Relaxed surfaces of Sc5Si6 (Cmmm)

Miller indices refer to the conventional cell with roughly a = 3.7 Å, b = 26.9 Å, c = 3.9 Å. A slab's termination, or an adsorbate's site, needn't be the most stable one. Unless it was free, the lattice is the bulk crystal's, which may come from another functional.

A (010) slab (5 Sc and 6 Si atoms), relaxed in RPBE with the first 7 atoms held:
11
Lattice="3.7338 0 0 0 3.98 0 0 0 26.175" pbc="T T F"
Sc 0 1.99 6.309
Si 1.867 0 6.716
Si 0 0 8.39
Sc 1.867 1.99 8.959
Sc 0 0 11.214
Si 1.867 1.99 11.705
Si 0 1.99 13.197
Sc 1.867 0 14.312
Si 0 1.99 15.508
Si 1.867 1.99 17.121
Sc 0 0 17.342

A (010) slab with O added as an adsorbate (1 O, 10 Sc and 12 Si atoms), relaxed in RPBE with the first 14 atoms held:
23
Lattice="3.7338 3.98 0 -3.7338 3.98 0 0 0 26.175" pbc="T T F"
Sc 0 1.99 6.309
Sc 0 5.97 6.309
Si -1.867 3.98 6.716
Si 1.867 3.98 6.716
Si 0 0 8.39
Si 0 3.98 8.39
Sc -1.867 1.99 8.959
Sc 1.867 1.99 8.959
Sc 0 0 11.214
Sc 0 3.98 11.214
Si -1.867 1.99 11.705
Si 1.867 1.99 11.705
Si 0 1.99 13.197
Si 0 5.97 13.197
Sc -1.867 3.892 14.242
Sc 1.867 4.094 14.265
Si 0.392 2.033 15.564
Si -0.392 6.013 15.564
Si 1.867 5.897 16.545
Sc -3.547 4.034 17.39
Sc -0.187 4.034 17.39
Si 1.867 2.334 17.918
O -1.867 4.692 18.492

A (010) slab with O added as an adsorbate (1 O, 10 Sc and 12 Si atoms), relaxed in RPBE with the first 14 atoms held:
23
Lattice="3.7338 3.98 0 -3.7338 3.98 0 0 0 26.175" pbc="T T F"
Sc 0 0 6.331
Sc 0 3.98 6.331
Si -1.867 1.99 6.551
Si 1.867 1.99 6.551
Si 0 1.99 8.165
Si 0 5.97 8.165
Sc -1.867 3.98 9.331
Sc 1.867 3.98 9.331
Si 0 1.99 10.478
Si 0 5.97 10.478
Si -1.867 1.99 11.97
Si 1.867 1.99 11.97
Sc 0 0 12.461
Sc 0 3.98 12.461
Sc 1.837 1.961 14.749
Sc 1.837 6 14.749
Si -0.02 3.98 15.216
Si 3.709 3.98 15.262
Si 1.72 3.98 16.835
Si -1.726 3.98 17.163
Sc 0.007 1.821 17.481
Sc 0.007 6.139 17.481
O -3.103 3.98 18.365

A (010) slab (10 Sc and 12 Si atoms), relaxed in RPBE with the first 14 atoms held:
22
Lattice="3.7338 3.98 0 -3.7338 3.98 0 0 0 26.175" pbc="T T F"
Sc 0 1.99 6.309
Sc 0 5.97 6.309
Si -1.867 3.98 6.716
Si 1.867 3.98 6.716
Si 0 0 8.39
Si 0 3.98 8.39
Sc -1.867 1.99 8.959
Sc 1.867 1.99 8.959
Sc 0 0 11.214
Sc 0 3.98 11.214
Si -1.867 1.99 11.705
Si 1.867 1.99 11.705
Si 0 1.99 13.197
Si 0 5.97 13.197
Sc -1.867 3.874 14.259
Sc 1.867 4.087 14.256
Si 0.376 1.991 15.557
Si -0.376 5.971 15.557
Si -1.867 1.989 16.604
Sc 0 0 17.353
Sc 0 3.98 17.353
Si 1.867 1.99 17.849

A (010) slab with CO added as an adsorbate (1 C, 1 O, 10 Sc and 12 Si atoms), relaxed in RPBE with the first 14 atoms held:
24
Lattice="3.7338 3.98 0 -3.7338 3.98 0 0 0 26.175" pbc="T T F"
Sc 0 0 6.331
Sc 0 3.98 6.331
Si -1.867 1.99 6.551
Si 1.867 1.99 6.551
Si 0 1.99 8.165
Si 0 5.97 8.165
Sc -1.867 3.98 9.331
Sc 1.867 3.98 9.331
Si 0 1.99 10.478
Si 0 5.97 10.478
Si -1.867 1.99 11.97
Si 1.867 1.99 11.97
Sc 0 0 12.461
Sc 0 3.98 12.461
Sc -1.863 1.989 14.735
Sc 1.859 1.989 14.735
Si -0.002 3.973 15.244
Si 3.731 3.977 15.283
Si -1.808 3.982 16.893
Si 1.804 3.981 16.893
Sc -0.002 1.888 17.534
Sc -0.001 6.104 17.503
C 0.006 7.808 18.893
O 0.007 0.888 19.541

A (010) slab with CO added as an adsorbate (1 C, 1 O, 10 Sc and 12 Si atoms), relaxed in RPBE with the first 14 atoms held:
24
Lattice="3.7338 3.98 0 -3.7338 3.98 0 0 0 26.175" pbc="T T F"
Sc 0 1.99 6.309
Sc 0 5.97 6.309
Si -1.867 3.98 6.716
Si 1.867 3.98 6.716
Si 0 0 8.39
Si 0 3.98 8.39
Sc -1.867 1.99 8.959
Sc 1.867 1.99 8.959
Sc 0 0 11.214
Sc 0 3.98 11.214
Si -1.867 1.99 11.705
Si 1.867 1.99 11.705
Si 0 1.99 13.197
Si 0 5.97 13.197
Sc -1.914 3.979 14.3
Sc 1.832 3.979 14.272
Si -0.109 1.986 15.504
Si -0.107 5.97 15.504
Si 1.741 1.951 17.045
Si 1.741 6.004 17.048
Sc -0.077 3.977 17.404
Sc 3.576 3.977 17.485
C 1.504 3.972 18.915
O 2.546 3.971 19.534

A (010) slab with CO added as an adsorbate (1 C, 1 O, 10 Sc and 12 Si atoms), relaxed in RPBE with the first 14 atoms held:
24
Lattice="3.7338 3.98 0 -3.7338 3.98 0 0 0 26.175" pbc="T T F"
Sc 0 1.99 6.309
Sc 0 5.97 6.309
Si -1.867 3.98 6.716
Si 1.867 3.98 6.716
Si 0 0 8.39
Si 0 3.98 8.39
Sc -1.867 1.99 8.959
Sc 1.867 1.99 8.959
Sc 0 0 11.214
Sc 0 3.98 11.214
Si -1.867 1.99 11.705
Si 1.867 1.99 11.705
Si 0 1.99 13.197
Si 0 5.97 13.197
Sc -1.861 3.98 14.314
Sc 1.867 3.98 14.313
Si 0.003 1.994 15.501
Si 0.003 5.966 15.502
Si -1.864 1.991 17.093
Si -1.861 5.973 17.093
Sc -3.728 3.984 17.355
Sc 0.004 3.979 17.363
C 3.471 4.092 19.647
O 3.3 4.161 20.787

A (171) slab (25 Sc and 30 Si atoms), relaxed in r2SCAN:
55
Lattice="5.408 0 0 -1.9457 16.3843 0 0 0 27.3348" pbc="T T F"
Si -0.077 13.791 7.565
Si -1.147 11.702 7.702
Sc 2.658 14.058 7.831
Sc -0.03 16.014 9.038
Si 0.587 2.161 9.095
Si 4.623 0.205 9.253
Sc -0.982 9.574 9.513
Sc 3.255 2.63 9.591
Si 2.96 12.105 9.668
Si 1.678 10.096 9.844
Sc 0.256 12.617 10.017
Si -0.733 6.946 10.499
Sc 0.522 4.459 10.75
Si 3.226 5.078 10.898
Sc 2.899 14.461 11.236
Si 3.419 0.609 11.378
Sc 1.907 7.829 11.565
Si 0.203 14.943 11.563
Sc 0.688 1.132 11.697
Si 0.49 10.58 11.863
Si -0.813 8.623 12.134
Sc 3.16 11.077 12.206
Sc 3.435 2.953 12.913
Si 2.052 5.322 12.966
Si 0.724 3.39 13.254
Sc 0.443 12.895 13.422
Si -1.036 15.455 13.583
Sc -0.678 6.223 13.667
Si 3.142 13.376 13.752
Sc 1.662 15.935 13.913
Si 3.327 9.057 14.081
Si 1.999 7.124 14.369
Sc 0.616 9.493 14.421
Sc 0.891 1.369 15.129
Si 4.864 3.823 15.201
Si 3.561 1.867 15.471
Sc 3.363 11.315 15.638
Sc 2.144 4.617 15.77
Si 1.903 13.888 15.771
Si 0.632 11.837 15.957
Sc -0.793 14.37 16.099
Si 0.825 7.368 16.437
Sc 3.53 7.988 16.585
Si -0.624 5.5 16.835
Sc 1.849 16.213 17.317
Si 2.373 2.351 17.49
Si 1.091 0.341 17.667
Sc 0.796 9.817 17.744
Sc 5.034 2.873 17.822
Si -0.572 12.241 18.081
Si 3.464 10.285 18.239
Sc 2.135 12.816 18.297
Sc -0.553 14.773 19.504
Si 5.198 0.745 19.632
Si 2.183 15.039 19.77

A (1 11 1) slab (30 Sc and 36 Si atoms), relaxed in r2SCAN:
66
Lattice="5.408 0 0 -2.2849 19.9885 0 0 0 25.8684" pbc="T T F"
Si 1.77 12.595 7.429
Si 2.836 14.666 7.691
Sc -0.056 18.631 7.909
Sc 0.162 14.844 8.051
Si 2.644 19.105 8.152
Si 0.934 1.027 8.4
Sc 1.921 10.198 8.787
Sc 3.452 5.134 8.942
Sc 3.587 1.351 8.994
Si 0.717 5.601 9.239
Si 2.184 7.468 9.208
Si -0.829 10.598 9.228
Si 0.464 12.593 9.456
Sc 2.864 16.585 9.534
Sc 3.163 13.042 9.877
Si 0.159 16.913 9.979
Si 1.435 18.982 10.313
Sc -0.593 8.048 10.444
Sc 0.89 3 10.476
Sc -1.295 19.455 10.727
Si 3.585 3.265 10.828
Si -0.506 5.244 11.238
Si 2.099 8.747 11.154
Si 3.403 10.707 11.307
Sc 0.385 14.526 11.499
Sc 0.661 11.079 11.75
Si 3.094 14.98 11.889
Sc 2.17 6.037 11.986
Si -1.077 17.034 12.104
Sc 3.729 0.94 12.322
Sc 1.62 17.398 12.548
Si 1.023 1.345 12.731
Si 2.367 3.282 12.896
Si -0.511 6.738 12.973
Si 0.833 8.675 13.137
Sc 3.359 12.61 13.321
Sc 3.535 9.08 13.546
Si 0.648 12.974 13.764
Sc -0.314 3.982 13.882
Si 1.885 15.029 13.979
Sc -1.09 18.929 14.118
Sc -0.814 15.483 14.369
Si 2.362 4.775 14.63
Si 1.576 19.302 14.561
Si 5.165 1.273 14.714
Si 3.679 6.755 15.04
Sc 0.866 10.553 15.141
Sc 2.449 1.972 15.424
Sc 0.966 7.02 15.392
Si 3.544 11.026 15.555
Si -0.588 13.095 15.89
Sc 1.816 16.966 15.991
Sc 2.115 13.424 16.334
Si -0.893 17.415 16.413
Si 1.139 4.419 16.629
Si 0.4 19.411 16.64
Si 5.08 2.552 16.66
Sc 3.812 4.886 16.926
Sc 3.677 8.669 16.875
Sc 3.058 19.81 17.081
Si 0.922 8.993 17.468
Si 2.335 10.904 17.716
Sc -0.591 15.164 17.818
Sc -0.373 11.377 17.959
Si 2.143 15.342 18.178
Si 3.209 17.413 18.439

A (100) slab (30 Sc and 36 Si atoms), relaxed in r2SCAN:
66
Lattice="3.9422 0 0 0 26.7754 0 0 0 24.1555" pbc="T T F"
Si 1.971 2.278 7.292
Si 1.971 12.191 7.268
Si 1.971 14.584 7.268
Si 1.971 24.497 7.292
Si 0 7.291 7.354
Si 0 19.484 7.354
Sc 1.971 5.318 7.477
Sc 0 10.266 7.466
Sc 0 16.509 7.466
Sc 1.971 21.457 7.477
Sc 0 0 7.621
Si 1.971 10.859 9.226
Sc 0 13.388 9.164
Si 1.971 15.917 9.226
Si 1.971 1.155 9.298
Sc 0 3.088 9.251
Si 0 5.915 9.274
Sc 1.971 8.073 9.257
Sc 1.971 18.703 9.257
Si 0 20.861 9.274
Sc 0 23.687 9.251
Si 1.971 25.621 9.298
Sc 0 10.277 11.119
Si 1.971 12.256 11.13
Si 1.971 14.519 11.13
Sc 0 16.498 11.119
Sc 0 0 11.165
Si 1.971 2.598 11.167
Sc 1.971 5.315 11.165
Si 0 7.492 11.154
Si 0 19.283 11.154
Sc 1.971 21.46 11.165
Si 1.971 24.178 11.167
Si 1.971 1.131 13.025
Sc 0 3.11 13.036
Si 0 5.896 13.002
Sc 1.971 8.072 12.991
Si 1.971 10.79 12.988
Sc 0 13.388 12.99
Si 1.971 15.985 12.988
Sc 1.971 18.703 12.991
Si 0 20.88 13.002
Sc 0 23.665 13.036
Si 1.971 25.644 13.025
Si 1.971 2.529 14.93
Sc 1.971 5.315 14.898
Si 0 7.473 14.882
Sc 0 10.299 14.905
Si 1.971 12.233 14.857
Si 1.971 14.542 14.857
Sc 0 16.476 14.905
Si 0 19.302 14.882
Sc 1.971 21.461 14.898
Si 1.971 24.246 14.93
Sc 0 0 14.991
Sc 0 13.388 16.534
Sc 0 3.121 16.689
Sc 1.971 8.069 16.678
Sc 1.971 18.706 16.678
Sc 0 23.654 16.689
Si 0 6.096 16.801
Si 0 20.679 16.801
Si 1.971 1.196 16.887
Si 1.971 11.109 16.864
Si 1.971 15.666 16.864
Si 1.971 25.579 16.887

A (010) slab (10 Sc and 12 Si atoms), relaxed in r2SCAN:
22
Lattice="3.9422 0 0 0 7.4044 0 0 0 28.2877" pbc="T T F"
Sc 0 0 7.929
Si 1.971 1.8 8.463
Si 1.971 5.603 8.462
Si 1.971 3.702 9.924
Si 1.971 7.403 10.032
Sc 0 1.91 10.552
Sc 0 5.493 10.554
Sc 1.971 3.709 12.744
Sc 1.971 7.397 12.793
Si 0 1.854 13.345
Si 0 5.55 13.348
Si 0 3.705 14.94
Si 0 7.401 14.943
Sc 1.971 1.859 15.495
Sc 1.971 5.546 15.544
Sc 0 3.763 17.734
Sc 0 7.345 17.736
Si 1.971 1.852 18.255
Si 1.971 5.554 18.364
Si 1.971 0.051 19.825
Si 1.971 3.653 19.826
Sc 0 1.851 20.359

A (1 13 1) slab (35 Sc and 42 Si atoms), relaxed in r2SCAN with the first 31 atoms held:
77
Lattice="5.408 0 0 0.2495 22.0666 0 0 0 26.9581" pbc="T T F"
Si 1.347 16.474 11.322
Si 3.882 19.996 11.487
Si 3.123 8.217 11.623
Si 5.149 21.959 11.836
Sc 0.419 8.569 12.084
Sc 2.195 0.193 12.23
Sc 0.25 12.064 12.216
Sc 4.051 17.162 12.223
Sc 2.026 3.689 12.362
Si 2.954 12.365 12.61
Si 4.73 4.041 12.823
Si 4.221 14.329 12.959
Si 1.347 17.85 13.125
Si 0.589 6.072 13.26
Si 2.614 19.814 13.474
Sc 3.293 6.424 13.722
Sc 3.123 9.919 13.853
Sc 1.517 15.017 13.86
Sc 5.318 20.115 13.868
Sc 4.899 1.543 13.999
Si 0.419 10.22 14.247
Si 2.195 1.895 14.46
Si 1.686 12.184 14.596
Si 4.221 15.705 14.762
Si 3.462 3.927 14.898
Si 5.488 17.669 15.111
Sc 0.758 4.279 15.359
Sc 0.589 7.774 15.49
Sc 4.39 12.872 15.498
Sc 2.784 17.97 15.505
Sc 2.614 21.465 15.636
Sc 4.161 10.198 7.62
Si 1.435 10.607 7.867
Si 3.362 2.092 8.126
Si 2.84 12.514 8.254
Si 4.446 4.123 8.588
Sc 5.488 12.783 8.879
Sc 1.779 4.299 8.984
Sc 1.663 8.107 9.125
Sc 5.259 16.501 9.082
Si 2.533 16.948 9.349
Sc 3.719 21.629 9.251
Si 4.368 8.356 9.522
Si 3.985 18.841 9.464
Si 0.96 22.008 9.748
Si 0.238 10.354 10.031
Si 2.034 1.913 10.124
Sc 2.923 10.754 10.468
Sc 2.759 14.255 10.514
Sc 4.739 2.319 10.618
Sc 4.521 5.819 10.657
Sc 1.195 19.344 10.712
Si 5.451 14.52 10.9
Si 1.829 6.185 11.116
Si 3.257 8.126 15.94
Si 5.307 21.853 16.078
Si 4.546 10.088 16.237
Si 1.706 13.57 16.37
Si 0.959 1.802 16.609
Si 2.979 15.555 16.842
Sc 1.831 10.713 17.017
Sc 3.665 2.108 17.09
Sc 3.448 5.66 17.098
Sc 0.262 15.684 17.065
Sc 5.457 19.4 17.164
Si 0.745 6.06 17.595
Si 2.695 19.666 17.796
Si 2.049 8.038 18.006
Si 4.111 21.536 18.228
Si 4.46 11.212 18.289
Si 0.498 13.127 18.351
Sc 4.709 8.421 18.48
Sc 1.396 21.98 18.512
Sc 3.178 13.544 18.599
Sc 1.007 3.674 18.739
Si 3.746 3.842 19.117
Si 4.82 5.876 19.589

A (081) slab (20 Sc and 24 Si atoms), relaxed in r2SCAN:
44
Lattice="3.7022 0 0 -1.8511 20.6853 0 0 0 23.9711" pbc="T T F"
Si 0 0.04 7.519
Si 0 7.75 7.453
Si 0 15.591 7.682
Sc 0 4.995 7.924
Sc 0 12.839 8.089
Sc 1.851 9.727 8.294
Sc 1.851 1.882 8.358
Si 0 19.726 8.43
Sc 1.851 17.613 8.519
Si 1.851 6.865 8.688
Si 1.851 14.668 8.896
Si 0 3.136 9.895
Si 0 10.881 10.017
Sc 0 7.964 10.402
Si 0 18.538 10.437
Sc 0 15.701 10.643
Sc 1.851 4.981 10.734
Sc 0 0.006 10.757
Sc 1.851 12.776 10.944
Si 1.851 2.198 11.072
Si 1.851 9.861 11.236
Si 1.851 17.557 11.526
Si 0 6.133 12.445
Si 0 13.829 12.735
Si 1.851 0.807 12.899
Sc 0 10.914 13.027
Sc 0 3 13.214
Sc 0 18.709 13.237
Sc 1.851 7.99 13.328
Si 1.851 5.153 13.534
Sc 1.851 15.727 13.569
Si 1.851 12.809 13.954
Si 1.851 20.555 14.076
Si 0 9.023 15.075
Si 0 16.826 15.283
Si 1.851 3.964 15.541
Sc 0 6.077 15.452
Sc 1.851 1.124 15.613
Sc 0 13.964 15.677
Sc 1.851 10.851 15.882
Sc 1.851 18.696 16.047
Si 1.851 8.1 16.29
Si 0 2.965 16.452
Si 1.851 15.941 16.518

A (151) slab (25 Sc and 30 Si atoms), relaxed in r2SCAN with the first 21 atoms held:
55
Lattice="5.408 0 0 0.928 14.9916 0 0 0 26.5022" pbc="T T F"
Si 2.195 10.327 11.328
Sc 3.632 7.79 11.561
Sc 4.899 10.845 11.589
Si 0.928 8.309 11.822
Si 5.238 0.202 12.27
Sc 2.195 12.832 12.591
Si 1.098 4.146 12.747
Sc 2.534 1.215 12.78
Si 4.899 13.275 12.814
Sc 3.802 4.589 12.97
Si 5.238 2.227 13.291
Si 5.069 9.112 13.738
Sc 1.098 6.576 13.971
Sc 2.365 9.63 13.999
Si 3.802 7.094 14.232
Si 3.632 13.979 14.68
Sc 5.069 11.617 15.001
Sc 0 0 15.19
Si 3.971 2.932 15.157
Si 2.365 12.06 15.224
Sc 1.267 3.374 15.38
Si 5.107 2.679 7.333
Si 0.841 6.507 7.793
Sc 0.913 0.431 7.858
Si 3.577 1.019 7.907
Sc 2.205 3.678 8.186
Sc 3.458 7.026 8.24
Si 4.854 4.734 8.297
Si 4.813 11.479 8.847
Sc 0.707 8.948 9.183
Sc 2.051 11.994 9.242
Si 3.423 9.591 9.303
Si 2.394 1.399 9.928
Sc 4.717 14.027 10.096
Sc 5.063 2.448 10.345
Si 3.693 5.326 10.344
Si 1.995 14.444 10.331
Sc 0.961 5.841 10.538
Si 2.372 3.462 10.89
Si 2.657 1.03 15.684
Si 2.562 7.925 16.211
Sc 4.007 5.336 16.376
Sc 5.26 8.439 16.506
Si 1.29 5.878 16.61
Sc 2.519 10.422 17.333
Si 1.155 12.731 17.257
Sc 3.808 13.745 17.393
Si 1.502 1.497 17.726
Sc 4.178 2.17 17.751
Si 5.125 10.983 17.771
Si 6.291 14.805 18.187
Sc 1.445 4.119 18.656
Si 5.498 6.534 18.662
Sc 2.789 7.045 18.747
Si 4.109 4.634 19.096
